Relaxed point defects in Cd2SnSiP4 (I-4)

Each is one defect in a periodic cell, named by the atoms that it adds and removes. Nearby atoms may have rearranged, and its site needn't be the most stable one. Unless it was free, the lattice is the bulk crystal's, which may come from another functional.

Ti in place of one Cd atom (Cd11P24Si6Sn6Ti, charge -4, atomic moments summing to 1.3 μB), relaxed in r2SCAN:
48
Lattice="2.905 -8.7151 -5.5242 2.905 8.7151 -5.5242 8.7151 -2.905 5.5242" pbc="T T T"
Si 8.512 0.027 -8.411
Cd 5.844 -3.044 -8.236
Ti 5.719 2.943 -7.867
P 7.402 -1.378 -7.022
P 4.161 1.222 -6.991
P 4.247 -4.598 -6.938
Sn 5.815 -0.066 -5.568
Cd 8.753 -2.972 -5.544
Cd 14.351 -2.795 -5.458
Cd 2.915 2.921 -5.545
Sn 5.677 -6.166 -5.359
Cd 2.947 -3.017 -5.399
P 7.01 -4.242 -4.161
P 7.269 1.555 -4.247
P 10.418 -1.649 -4.091
P 4.613 4.222 -4.13
P 12.895 -4.336 -3.999
P 4.53 -1.561 -3.97
P 3.965 -7.371 -3.638
Cd 8.622 -5.771 -2.856
Cd 8.819 -0.027 -2.863
Si 5.965 2.843 -2.947
Si 5.882 -2.904 -2.791
Si 11.562 -3.011 -2.738
Cd 2.966 0.09 -2.704
P 7.121 -7.549 -1.767
P 4.601 1.752 -1.62
P 7.209 4.199 -1.594
P 10.199 -9.927 -1.48
P 4.576 -4.206 -1.516
P 7.211 -1.587 -1.501
P 10.314 1.655 -1.497
P 10.267 -4.328 -1.417
P 1.294 -1.446 -1.392
Cd 6.022 -5.888 -0.212
Sn 2.923 -2.911 -0.148
Cd 5.783 0.057 -0.13
Sn 8.743 -2.906 0.003
Sn 8.7 2.891 -0.032
Sn 8.728 -8.427 0.118
P 4.082 -1.227 1.331
P 7.398 1.323 1.446
P 7.431 -4.478 1.462
P 10.008 -1.295 1.489
P 10.294 -7.079 1.952
Cd 5.758 -2.758 2.664
Si 8.784 -5.708 2.821
Si 8.687 0.014 2.786

Ti in place of one Cd atom (Cd11P24Si6Sn6Ti, charge -3, atomic moments summing to 0.8 μB), relaxed in r2SCAN:
48
Lattice="2.905 -8.7151 -5.5242 2.905 8.7151 -5.5242 8.7151 -2.905 5.5242" pbc="T T T"
Si 8.474 0.061 -8.362
Cd 5.84 -3.038 -8.25
Ti 5.766 2.933 -7.843
P 4.268 -4.603 -6.95
P 7.385 -1.382 -6.999
P 4.206 1.215 -6.968
Cd 8.762 -2.966 -5.514
Cd 14.369 -2.821 -5.495
Sn 5.831 -0.071 -5.524
Sn 5.723 -6.122 -5.378
Cd 2.956 -3.033 -5.419
P 7.272 1.544 -4.202
P 7.031 -4.243 -4.114
P 10.42 -1.647 -4.055
P 4.607 4.208 -4.126
P 12.913 -4.332 -4.01
P 4.534 -1.579 -3.989
P 3.97 -7.311 -3.71
Si 5.958 2.844 -2.921
Cd 8.643 -5.786 -2.825
Si 5.872 -2.902 -2.773
Cd 8.809 -0.047 -2.82
Si 11.597 -3.013 -2.732
Cd 2.973 0.068 -2.721
P 7.101 -7.531 -1.713
P 4.6 1.717 -1.617
P 7.203 4.199 -1.574
P 10.213 -9.936 -1.492
P 4.555 -4.177 -1.463
P 7.192 -1.598 -1.465
P 10.333 1.63 -1.487
P 10.29 -4.322 -1.411
P 1.327 -1.482 -1.399
Cd 6.009 -5.87 -0.16
Cd 5.785 0.062 -0.086
Sn 2.938 -2.856 -0.042
Sn 8.75 -2.922 0.01
Cd 11.617 -0.026 0.004
Sn 8.713 2.889 -0.033
Sn 8.73 -8.487 0.103
P 4.084 -1.192 1.41
P 7.468 -4.508 1.483
P 10.007 -1.315 1.499
P 7.413 1.331 1.456
P 10.296 -7.174 1.885
Cd 5.779 -2.789 2.686
Si 8.819 -5.762 2.826
Si 8.7 0.014 2.785

Ti in place of one Cd atom (Cd11P24Si6Sn6Ti, charge -1, atomic moments summing to 0.8 μB), relaxed in r2SCAN:
48
Lattice="2.905 -8.7151 -5.5242 2.905 8.7151 -5.5242 8.7151 -2.905 5.5242" pbc="T T T"
Ti 5.798 0.004 -11
Cd 5.831 -2.891 -8.32
P 4.233 -4.512 -7.043
P 7.381 -1.286 -6.992
P 4.249 1.292 -7.008
Sn 5.794 -5.817 -5.556
Cd 8.737 -2.891 -5.524
Sn 5.794 -0.009 -5.511
Cd 2.942 2.933 -5.546
Cd 8.695 2.883 -5.53
P 4.485 -7.446 -4.11
P 7.107 -4.241 -4.081
P 12.937 -4.176 -4.081
P 4.495 -1.593 -4.026
P 10.35 -1.564 -4.043
P 7.096 1.566 -4.034
P 4.538 4.229 -4.033
Si 5.806 -8.714 -2.766
Cd 2.913 -5.811 -2.804
Cd 8.696 -5.824 -2.769
Si 5.816 -2.942 -2.778
Si 11.613 -2.901 -2.758
Cd 2.874 0.005 -2.75
Cd 8.739 0.002 -2.765
Si 5.803 2.896 -2.756
Cd 8.731 5.802 -2.739
P 7.111 -7.416 -1.476
P 4.506 -4.234 -1.494
P 10.293 -4.216 -1.487
P 7.136 -1.622 -1.498
P 4.488 1.59 -1.471
P 10.299 1.633 -1.484
P 7.142 4.18 -1.466
P 10.454 -10.143 -1.442
P 1.171 -1.452 -1.425
Sn 8.771 -8.727 -0.057
Sn 2.865 -2.885 -0.068
Cd 11.603 -5.842 0.012
Sn 8.709 -2.916 -0.024
Cd 5.797 -0.039 0.027
Sn 8.723 2.898 0.014
P 7.392 -4.477 1.439
P 10.038 -1.326 1.412
P 9.982 -7.113 1.517
P 4.189 -1.358 1.515
P 7.428 1.3 1.494
Si 8.743 -0.053 2.733
Si 8.696 -5.755 2.758

Ti in place of one Cd atom (Cd23P48Si12Sn12Ti, charge +2), relaxed in r2SCAN:
96
Lattice="-8.7151 -8.7151 -5.5242 8.7151 -8.7151 -5.5242 5.8101 -5.8101 11.0483" pbc="T T T"
P 1.58 -16.207 -9.683
Cd -0.018 -14.53 -8.314
P 1.566 -18.742 -6.986
P -4.254 -12.899 -7.016
P 1.579 -12.94 -7.041
Sn 5.821 -11.662 -5.586
Sn 0.012 -17.42 -5.504
Cd -2.914 -14.508 -5.517
Cd 2.914 -14.502 -5.518
Sn -5.767 -11.617 -5.474
Sn 0 -11.638 -5.547
Cd 2.888 -8.727 -5.527
P 7.141 -9.937 -4.167
P -1.281 -13.201 -4.056
P 1.291 -10.065 -4.06
P 4.515 -19.034 -4.027
P 1.314 -15.845 -4.042
P 4.543 -13.163 -4.037
P -4.484 -10.032 -4.032
P -1.275 -7.385 -4.047
P 4.495 -7.392 -4.034
Cd 2.933 -17.41 -2.761
Si 0.011 -14.521 -2.764
Si 5.824 -14.509 -2.756
Cd -2.872 -11.638 -2.753
Cd 2.908 -11.606 -2.764
Cd 8.739 -11.602 -2.79
Si 0.005 -8.733 -2.771
Si 5.826 -8.662 -2.752
Cd -2.915 -5.854 -2.782
Cd 2.874 -5.801 -2.75
Si -5.814 -8.768 -2.745
P -1.311 -15.827 -1.488
P 4.487 -15.791 -1.468
P 1.337 -13.221 -1.489
P 7.161 -13.196 -1.496
P -1.329 -10.011 -1.476
P 4.53 -10.013 -1.504
P -4.513 -7.43 -1.484
P 1.341 -7.445 -1.491
P 7.159 -7.399 -1.469
P -1.314 -4.238 -1.504
P 4.597 -21.653 -1.374
Cd 0.019 -17.43 -0.011
Cd 5.812 -17.403 -0.001
Sn 2.891 -14.507 0.009
Sn 8.745 -14.506 -0.007
Cd 0.021 -11.614 -0.008
Cd 5.82 -11.622 0.011
Sn -2.912 -8.732 -0.003
Sn 2.932 -8.72 -0.02
Cd 0.014 -5.846 -0.004
P 4.193 -18.742 1.47
P 1.585 -16.089 1.498
P 7.437 -16.079 1.465
P -1.595 -12.968 1.454
P 10.041 -12.954 1.514
P 4.2 -12.948 1.482
P 1.635 -10.287 1.465
P 7.441 -10.295 1.483
P -1.633 -7.141 1.47
P 4.209 -7.147 1.467
P 1.612 -4.487 1.463
Si 8.71 -17.431 2.743
Si -2.846 -11.622 2.738
Cd 0.027 -8.69 2.718
Si 2.921 -5.814 2.75
Si 2.897 -17.413 2.764
Cd -0.011 -14.505 2.784
Cd 5.819 -14.514 2.763
Cd 11.638 -14.548 2.785
Si 2.921 -11.61 2.762
Si 8.73 -11.62 2.773
Cd 5.819 -8.719 2.759
P 4.243 -16.138 4.034
P 10.039 -16.146 4.045
P 1.59 -12.913 4.049
P -1.577 -10.29 4.018
P 4.245 -10.319 4.048
P 10.084 -10.331 4.033
P 1.582 -7.094 4.032
P 4.239 -4.513 4.032
P 7.396 -12.9 4.057
Ti -2.897 -14.523 5.518
Cd 2.935 -14.519 5.517
Sn -0.002 -11.587 5.461
Sn 5.815 -11.606 5.53
Cd 2.886 -8.731 5.505
Sn 5.816 -5.817 5.492
Cd 2.911 -2.928 5.53
Sn 11.589 -11.62 5.57
P 1.279 -10.074 7.004
P 7.107 -10.006 7.013
P 4.499 -7.376 6.979
Si 5.76 -8.71 8.264
P 7.034 -7.391 9.675

Ti in place of one Cd atom (Cd23P48Si12Sn12Ti, charge +1, atomic moments summing to 0.8 μB), relaxed in r2SCAN:
96
Lattice="-8.7151 -8.7151 -5.5242 8.7151 -8.7151 -5.5242 5.8101 -5.8101 11.0483" pbc="T T T"
P 1.587 -16.145 -9.642
Cd -0.004 -14.522 -8.309
P 1.569 -18.735 -6.998
P -4.244 -12.906 -7.011
P 1.578 -12.924 -7.023
Sn 5.818 -11.648 -5.566
Sn 0.008 -17.423 -5.516
Cd -2.91 -14.516 -5.523
Cd 2.91 -14.507 -5.519
Sn -5.799 -11.623 -5.505
Sn -0.001 -11.628 -5.537
Cd 2.9 -8.722 -5.524
P -1.286 -13.197 -4.054
P 1.29 -10.055 -4.054
P 7.135 -10 -4.123
P -1.28 -7.386 -4.05
P 4.514 -19.021 -4.04
P 1.304 -15.848 -4.045
P 4.536 -13.176 -4.039
P -4.507 -10.041 -4.044
P 4.516 -7.384 -4.046
Cd 2.924 -17.415 -2.762
Si 0.007 -14.521 -2.765
Si 5.819 -14.515 -2.753
Cd -2.887 -11.626 -2.761
Cd 2.909 -11.61 -2.768
Cd 8.725 -11.614 -2.783
Si -5.82 -8.744 -2.762
Si 0.003 -8.723 -2.767
Si 5.829 -8.686 -2.767
Cd -2.914 -5.84 -2.781
Cd 2.894 -5.809 -2.76
P -1.317 -15.823 -1.486
P 4.482 -15.8 -1.465
P 1.335 -13.224 -1.488
P 7.159 -13.215 -1.483
P -1.329 -10.008 -1.477
P 4.521 -10.014 -1.501
P -4.509 -7.423 -1.49
P 1.338 -7.435 -1.488
P 7.153 -7.408 -1.479
P -1.323 -4.226 -1.505
P 4.585 -21.637 -1.382
Sn 2.901 -20.327 0.019
Cd 0.015 -17.429 -0.006
Cd 5.813 -17.416 -0.001
Sn -2.9 -14.528 -0.021
Sn 2.889 -14.514 0.012
Sn 8.743 -14.515 0.003
Cd 0.012 -11.618 -0.005
Cd 5.819 -11.625 0.006
Sn -2.915 -8.721 -0.008
Sn 2.93 -8.717 -0.021
Cd 0.008 -5.828 -0.005
P 4.193 -18.74 1.478
P 1.586 -16.089 1.504
P 7.431 -16.086 1.471
P -1.602 -12.961 1.467
P 10.041 -12.955 1.514
P 4.198 -12.948 1.48
P 1.632 -10.287 1.462
P 7.44 -10.295 1.479
P -1.63 -7.137 1.469
P 4.207 -7.146 1.471
P 1.613 -4.489 1.474
Si -2.87 -11.617 2.745
Cd 0.021 -8.696 2.726
Si 2.899 -17.416 2.769
Si 8.712 -17.427 2.751
Cd -0.026 -14.517 2.8
Cd 5.816 -14.516 2.764
Cd 11.654 -14.532 2.803
Si 2.915 -11.612 2.761
Si 8.731 -11.617 2.773
Cd 5.819 -8.72 2.759
Si 2.916 -5.815 2.756
P 4.239 -16.133 4.042
P 10.043 -16.142 4.044
P 1.585 -12.91 4.046
P -1.57 -10.298 4.019
P 4.242 -10.322 4.048
P 10.071 -10.323 4.039
P 1.582 -7.1 4.039
P 4.239 -4.514 4.035
P 7.397 -12.904 4.053
Ti -2.899 -14.524 5.523
Cd 2.918 -14.521 5.521
Sn 0 -11.597 5.484
Sn 5.816 -11.612 5.527
Cd 2.895 -8.724 5.517
Cd 2.907 -2.92 5.524
P 1.283 -10.06 7.004
P 7.109 -10.024 7.006
P 4.508 -7.376 6.989
Si 5.783 -8.713 8.269
P 7.045 -7.406 9.662

Ti in place of one Cd atom (Cd11P24Si6Sn6Ti, charge +2), loosely relaxed in HSE06:
48
Lattice="2.905 -8.7151 -5.5242 2.905 8.7151 -5.5242 8.7151 -2.905 5.5242" pbc="T T T"
Cd 5.861 -2.859 -8.332
Si 8.707 -0.07 -8.273
Cd 5.773 2.877 -8.33
P 4.243 -4.453 -7.053
P 7.367 -1.305 -6.964
P 4.255 1.305 -6.997
Sn 5.803 -5.763 -5.604
Cd 8.692 -2.949 -5.505
Sn 5.784 -0.003 -5.501
Sn 11.556 0.013 -5.493
Cd 2.925 2.894 -5.506
Cd 8.7 2.895 -5.531
Sn 5.86 5.781 -5.48
P 4.499 -7.501 -4.184
P 12.955 -4.12 -4.181
P 7.052 -4.268 -4.033
P 4.485 -1.571 -4.015
P 10.301 -1.58 -4.045
P 7.088 1.569 -4.05
P 4.536 4.232 -4.038
Cd 8.726 -5.805 -2.78
Si 5.782 -2.916 -2.761
Si 11.631 -2.848 -2.764
Cd 8.661 -0.016 -2.762
Si 5.819 2.892 -2.755
Si 11.572 2.895 -2.772
Cd 2.887 0.015 -2.724
Cd 8.761 5.769 -2.723
P 7.132 -7.423 -1.522
P 4.442 -4.232 -1.518
P 10.322 -4.203 -1.528
P 7.114 -1.628 -1.472
P 4.483 1.608 -1.464
P 10.299 1.559 -1.5
P 7.147 4.193 -1.462
P 10.397 -10.009 -1.367
P 1.23 -1.601 -1.354
Sn 8.73 -2.911 -0.054
Sn 8.742 2.861 -0.064
Cd 11.616 -5.794 -0.005
Cd 5.833 0.017 0.013
P 7.437 -4.473 1.446
P 9.992 -7.124 1.467
P 10.012 -1.362 1.461
P 4.242 -1.346 1.508
P 7.469 1.342 1.493
Si 8.778 0.003 2.739
Ti 8.72 -2.896 5.498

Ti in place of one Cd atom (Cd11P24Si6Sn6Ti, charge +1, atomic moments summing to 0.9 μB), relaxed in HSE06:
48
Lattice="2.905 -8.7151 -5.5242 2.905 8.7151 -5.5242 8.7151 -2.905 5.5242" pbc="T T T"
Cd 5.838 -2.866 -8.33
Si 8.712 -0.03 -8.278
P 4.251 -4.472 -7.042
P 7.378 -1.299 -6.983
P 4.243 1.298 -7.004
Sn 5.806 -5.781 -5.578
Cd 2.907 -2.898 -5.528
Cd 8.705 -2.93 -5.512
Sn 5.789 -0.006 -5.521
Sn 11.588 0.002 -5.503
Cd 2.918 2.903 -5.518
Cd 8.705 2.894 -5.532
Sn 5.843 5.793 -5.498
P 4.514 -7.445 -4.137
P 12.926 -4.176 -4.136
P 7.086 1.564 -4.054
P 7.065 -4.25 -4.042
P 4.497 -1.567 -4.024
P 10.321 -1.583 -4.043
P 4.534 4.233 -4.042
Cd 2.891 -5.837 -2.801
Cd 8.721 -5.806 -2.785
Si 5.789 -2.912 -2.762
Si 11.626 -2.886 -2.764
Cd 8.682 -0.017 -2.771
Si 5.817 2.894 -2.762
Si 11.587 2.888 -2.776
Cd 2.881 0.007 -2.728
Cd 8.755 5.79 -2.722
P 7.149 -7.423 -1.503
P 4.451 -4.221 -1.505
P 10.302 -4.207 -1.507
P 7.121 -1.621 -1.475
P 4.48 1.61 -1.474
P 10.283 1.576 -1.497
P 7.145 4.191 -1.468
P 10.371 -9.996 -1.397
P 1.266 -1.625 -1.4
Sn 8.722 -2.91 -0.038
Cd 5.812 0.004 0.011
Sn 8.728 2.875 -0.038
P 10.002 -7.134 1.471
P 7.432 -4.477 1.455
P 4.222 -1.344 1.51
P 10.008 -1.348 1.461
P 7.448 1.328 1.48
Si 8.759 0.005 2.743
Ti 8.723 -2.909 5.506

Ti in place of one Cd atom (Cd11P24Si6Sn6Ti, atomic moments summing to 1.5 μB), relaxed in HSE06:
48
Lattice="2.905 -8.7151 -5.5242 2.905 8.7151 -5.5242 8.7151 -2.905 5.5242" pbc="T T T"
Cd 5.816 -2.871 -8.324
Si 8.721 -0.01 -8.287
P 4.248 -4.501 -7.033
P 7.381 -1.288 -6.995
P 4.237 1.286 -7.003
Sn 5.799 -5.807 -5.547
Cd 8.712 -2.918 -5.523
Sn 5.798 -0.006 -5.523
Sn 11.62 -0.016 -5.53
Cd 2.911 2.908 -5.525
Cd 8.715 2.898 -5.528
P 4.519 -7.441 -4.109
P 7.085 -4.247 -4.051
P 12.92 -4.183 -4.103
P 7.093 1.568 -4.05
P 4.529 4.239 -4.051
P 4.505 -1.573 -4.037
P 10.326 -1.579 -4.045
Cd 2.913 -5.847 -2.799
Cd 8.717 -5.811 -2.769
Si 5.798 -2.918 -2.769
Si 11.616 -2.908 -2.764
Cd 8.705 -0.006 -2.763
Si 5.809 2.9 -2.769
Cd 2.878 -0.007 -2.735
Cd 8.745 5.811 -2.727
P 7.149 -7.432 -1.481
P 4.466 -4.216 -1.496
P 10.286 -4.198 -1.481
P 7.131 -1.628 -1.479
P 4.474 1.616 -1.481
P 10.288 1.607 -1.491
P 7.144 4.188 -1.479
P 10.349 -10.012 -1.435
P 1.284 -1.613 -1.431
Cd 11.619 -5.822 -0.003
Sn 2.914 -2.908 -0.006
Sn 8.712 -2.91 -0.009
Cd 5.806 -0.001 0.002
Sn 8.73 2.906 -0.015
P 10.002 -7.156 1.472
P 7.428 -4.482 1.474
P 4.21 -1.346 1.493
P 10.003 -1.334 1.467
P 7.435 1.338 1.465
Si 8.718 -5.822 2.75
Si 8.721 0.005 2.742
Ti 8.717 -2.907 5.513

Ti in place of one Cd atom (Cd11P24Si6Sn6Ti, charge -1, atomic moments summing to 1 μB), relaxed in HSE06:
48
Lattice="2.905 -8.7151 -5.5242 2.905 8.7151 -5.5242 8.7151 -2.905 5.5242" pbc="T T T"
Ti 5.802 0.006 -10.995
Cd 5.821 -2.891 -8.313
P 4.234 -4.52 -7.036
P 7.377 -1.281 -6.995
P 4.25 1.284 -7.01
Sn 5.796 -5.818 -5.556
Cd 8.734 -2.892 -5.527
Sn 5.798 -0.007 -5.513
Cd 2.94 2.929 -5.545
Cd 8.699 2.891 -5.529
P 4.51 -7.429 -4.101
P 7.099 -4.243 -4.081
P 12.915 -4.193 -4.072
P 4.505 -1.586 -4.03
P 10.353 -1.565 -4.046
P 7.092 1.567 -4.036
P 4.54 4.237 -4.035
Si 5.808 -8.711 -2.765
Cd 2.918 -5.815 -2.803
Cd 8.694 -5.824 -2.768
Si 5.814 -2.938 -2.776
Si 11.608 -2.906 -2.758
Cd 8.741 0.005 -2.765
Si 5.8 2.898 -2.755
Cd 2.867 -0.001 -2.747
P 10.436 -10.123 -1.451
P 7.118 -7.421 -1.469
P 4.496 -4.222 -1.488
P 10.285 -4.214 -1.48
P 7.141 -1.624 -1.498
P 4.482 1.593 -1.473
P 10.301 1.64 -1.483
P 7.147 4.179 -1.469
P 1.191 -1.483 -1.423
Sn 8.771 -8.739 -0.059
Sn 2.863 -2.887 -0.067
Cd 11.605 -5.841 0.013
Sn 8.709 -2.915 -0.024
Cd 5.798 -0.037 0.022
Sn 8.724 2.9 0.008
P 7.407 -4.474 1.445
P 10.028 -1.33 1.416
P 9.978 -7.131 1.506
P 4.177 -1.36 1.503
P 7.433 1.311 1.484
Si 8.735 -0.048 2.735
Si 8.712 -5.76 2.756
Cd 5.83 -2.907 2.781

Ti in place of one Cd atom (Cd11P24Si6Sn6Ti, charge -2), relaxed in HSE06:
48
Lattice="2.905 -8.7151 -5.5242 2.905 8.7151 -5.5242 8.7151 -2.905 5.5242" pbc="T T T"
Ti 5.818 0.007 -10.991
Cd 5.824 -2.887 -8.339
Si 8.685 0.016 -8.286
P 4.233 -4.525 -7.055
P 7.375 -1.296 -6.987
P 4.243 1.311 -6.986
Sn 5.786 -5.842 -5.556
Cd 8.743 -2.889 -5.521
Sn 5.792 -0.01 -5.521
Cd 8.717 2.874 -5.52
P 4.457 -7.455 -4.118
P 7.098 -4.248 -4.084
P 13.006 -4.115 -4.115
P 4.537 4.224 -4.051
P 4.508 -1.597 -4.03
P 10.386 -1.571 -4.045
P 7.089 1.553 -4.038
Cd 2.899 -5.812 -2.814
Cd 8.712 -5.833 -2.771
Si 5.818 -2.949 -2.769
Si 11.655 -2.909 -2.757
Cd 2.873 0 -2.753
Cd 8.769 0.002 -2.757
Si 5.801 2.903 -2.771
Cd 8.713 5.823 -2.732
P 7.122 -7.435 -1.476
P 4.505 -4.24 -1.482
P 10.303 -4.211 -1.486
P 7.14 -1.62 -1.499
P 4.492 1.592 -1.482
P 10.289 1.666 -1.469
P 7.123 4.19 -1.492
P 10.46 -10.177 -1.419
P 1.17 -1.427 -1.411
Sn 8.795 -8.747 -0.073
Sn 2.849 -2.879 -0.083
Cd 11.602 -5.861 0.007
Sn 8.702 -2.935 -0.029
Cd 5.797 -0.035 0.029
Cd 11.617 0.034 -0.018
Sn 8.721 2.955 0.037
P 10.012 -1.342 1.415
P 9.958 -7.119 1.512
P 7.394 -4.47 1.47
P 4.152 -1.347 1.506
P 7.445 1.283 1.493
Si 8.715 -0.075 2.742
Si 8.709 -5.746 2.783

Ti in place of one Cd atom (Cd11P24Si6Sn6Ti, charge -4), loosely relaxed in HSE06:
48
Lattice="2.905 -8.7151 -5.5242 2.905 8.7151 -5.5242 8.7151 -2.905 5.5242" pbc="T T T"
Si 8.454 -0.029 -8.48
Cd 5.847 2.936 -8.192
Cd 5.799 -3.041 -8.143
P 7.35 -1.342 -6.99
P 4.248 -4.669 -6.869
P 4.222 1.28 -6.903
Cd 8.877 -2.798 -5.557
Ti 14.163 -2.998 -5.511
Sn 5.831 -0.029 -5.485
Cd 2.918 2.954 -5.455
Cd 2.917 -2.999 -5.417
Sn 5.827 -6.088 -5.275
P 7.194 -4.109 -4.187
P 3.909 -7.688 -4.096
P 10.503 -1.504 -4.058
P 7.198 1.58 -4.102
P 4.574 -1.609 -3.982
P 4.562 4.232 -3.987
P 12.86 -4.316 -3.941
Cd 8.625 -5.771 -2.821
Si 5.963 -2.946 -2.782
Cd 8.841 0.025 -2.78
Cd 2.96 0.056 -2.751
Si 5.845 2.863 -2.799
Si 11.604 -2.91 -2.693
P 7.045 -7.575 -1.767
P 10.317 -10.142 -1.51
P 4.708 -4.256 -1.492
P 7.213 -1.571 -1.47
P 4.569 1.613 -1.503
P 7.18 4.19 -1.529
P 10.297 -4.262 -1.422
P 1.118 -1.174 -1.395
P 10.333 1.704 -1.421
Sn 2.737 -2.97 -0.298
Sn 8.822 -8.515 -0.098
Cd 6.006 -5.973 -0.134
Sn 8.726 -2.922 0.001
Cd 5.766 -0.052 0.029
Sn 8.661 2.886 0.033
P 3.973 -1.375 1.327
P 7.391 -4.489 1.435
P 10.001 -1.327 1.473
P 7.399 1.288 1.527
P 10.028 -7.014 1.777
Cd 5.71 -2.826 2.617
Si 8.72 -0.052 2.812
Si 8.741 -5.609 2.876

Ti in place of one Cd atom (Cd11P24Si6Sn6Ti, charge -3, atomic moments summing to 0.8 μB), relaxed in HSE06:
48
Lattice="2.905 -8.7151 -5.5242 2.905 8.7151 -5.5242 8.7151 -2.905 5.5242" pbc="T T T"
Si 8.529 -0.019 -8.337
Cd 5.771 2.914 -8.302
Cd 5.811 -3.022 -8.186
P 4.293 -4.675 -6.898
P 7.366 -1.358 -6.949
P 4.229 1.271 -6.946
Ti 14.309 -3.077 -5.456
Cd 2.933 -2.996 -5.503
Cd 8.818 -2.843 -5.481
Sn 5.824 -0.021 -5.497
Cd 2.929 2.949 -5.521
Sn 5.871 -6.066 -5.291
P 7.13 -4.086 -4.079
P 10.471 -1.519 -4.064
P 7.194 1.566 -4.097
P 4.573 4.25 -4.065
P 4.084 -7.691 -4.036
P 12.854 -4.33 -3.95
P 4.522 -1.579 -4.027
Cd 8.603 -5.757 -2.791
Si 5.884 -2.852 -2.765
Cd 2.904 0.047 -2.778
Cd 8.804 -0.008 -2.778
Si 5.856 2.866 -2.833
Si 11.6 -2.911 -2.719
P 7 -7.436 -1.604
P 4.532 1.632 -1.586
P 4.5 -4.161 -1.524
P 7.143 4.178 -1.488
P 10.283 -4.228 -1.438
P 7.165 -1.552 -1.427
P 1.216 -1.406 -1.436
P 10.297 1.677 -1.448
Sn 8.846 -8.671 -0.197
Cd 5.823 -5.81 -0.101
Sn 2.849 -2.855 -0.104
Sn 8.721 -2.9 0.008
Cd 5.764 0.056 0.015
Sn 8.648 2.863 0.045
P 7.392 -4.484 1.43
P 10.024 -1.295 1.434
P 4.109 -1.313 1.463
P 9.953 -7.085 1.554
P 7.378 1.314 1.572
Cd 5.779 -2.882 2.718
Si 8.722 -5.717 2.791
Si 8.748 -0.052 2.801
P 7.592 -1.555 4.007

Co in place of one Cd atom (Cd11CoP24Si6Sn6, charge +1, atomic moments summing to 1.9 μB), relaxed in r2SCAN:
48
Lattice="2.905 -8.7151 -5.5242 2.905 8.7151 -5.5242 8.7151 -2.905 5.5242" pbc="T T T"
Cd 5.815 -2.863 -8.318
Si 8.679 -0.025 -8.288
P 4.252 -4.5 -7.036
P 7.367 -1.303 -6.974
P 4.253 1.311 -7.001
Sn 5.767 -5.857 -5.538
Cd 8.687 -2.96 -5.5
Sn 5.787 0.002 -5.5
Sn 11.641 -0.032 -5.52
Cd 2.926 2.936 -5.526
P 4.398 -7.545 -4.2
P 13.035 -4.084 -4.196
P 10.332 -1.599 -4.051
P 7.056 -4.286 -4.034
P 4.484 -1.587 -4.032
P 7.103 1.58 -4.048
P 4.528 4.256 -4.039
Cd 2.909 -5.851 -2.823
Cd 8.723 -5.829 -2.767
Si 5.781 -2.925 -2.763
Si 11.668 -2.896 -2.771
Cd 8.699 -0.002 -2.767
Si 5.812 2.901 -2.759
Cd 2.867 -0.011 -2.738
P 7.142 -7.442 -1.494
P 4.422 -4.202 -1.502
P 10.327 -4.218 -1.524
P 7.137 -1.629 -1.495
P 4.478 1.598 -1.487
P 10.293 1.602 -1.505
P 7.147 4.201 -1.477
P 10.432 -10.131 -1.362
P 1.185 -1.468 -1.362
Cd 5.798 -5.803 -0.019
Cd 11.611 -5.837 -0.004
Sn 2.87 -2.856 -0.001
Sn 8.745 -2.913 -0.041
Cd 5.84 0.014 0
Sn 8.765 2.921 0.002
Co 11.607 5.807 -0.012
P 7.427 -4.466 1.445
P 10.028 -1.334 1.449
P 9.991 -7.125 1.495
P 4.217 -1.321 1.495
P 7.463 1.323 1.492
Si 8.694 -5.767 2.776
Cd 5.858 -2.907 2.798
Si 8.751 -0.043 2.778

Co in place of one Cd atom (Cd11CoP24Si6Sn6, charge +3), relaxed in r2SCAN:
48
Lattice="2.905 -8.7151 -5.5242 2.905 8.7151 -5.5242 8.7151 -2.905 5.5242" pbc="T T T"
Cd 5.841 -2.871 -8.308
Si 8.646 -0.084 -8.293
Cd 5.772 2.883 -8.33
P 4.232 -4.492 -7.049
P 4.268 1.324 -6.981
P 7.336 -1.311 -6.941
Sn 5.752 -5.844 -5.577
Cd 8.688 2.896 -5.551
Cd 8.658 -2.992 -5.496
Sn 5.776 0.01 -5.457
Sn 11.571 0.006 -5.492
Cd 2.94 2.943 -5.507
Sn 5.813 5.843 -5.476
P 4.301 -7.604 -4.273
P 13.146 -4.01 -4.274
P 10.305 -1.608 -4.062
P 7.028 -4.317 -4.021
P 4.457 -1.593 -4.011
P 7.114 1.585 -4.033
P 4.526 4.25 -4.018
Cd 8.73 -5.833 -2.787
Si 5.779 -2.924 -2.764
Si 11.696 -2.833 -2.787
Cd 8.682 -0.011 -2.766
Cd 2.883 0.005 -2.731
Si 5.826 2.898 -2.742
Cd 8.759 5.779 -2.725
P 7.105 -7.436 -1.552
P 10.37 -4.221 -1.584
P 4.413 -4.204 -1.515
P 7.139 -1.64 -1.491
P 4.481 1.593 -1.475
P 10.314 1.596 -1.506
P 7.158 4.201 -1.454
P 10.499 -10.163 -1.267
P 1.137 -1.421 -1.261
Sn 8.772 -2.924 -0.083
Cd 11.605 -5.815 -0.013
Cd 5.862 0.016 -0.012
Sn 8.787 2.898 -0.015
P 7.419 -4.447 1.412
P 10.057 -1.372 1.436
P 9.991 -7.087 1.493
P 4.248 -1.308 1.504
P 7.48 1.311 1.502
Si 8.654 -5.729 2.776
Si 8.793 -0.071 2.754
Co 8.703 -2.896 5.485
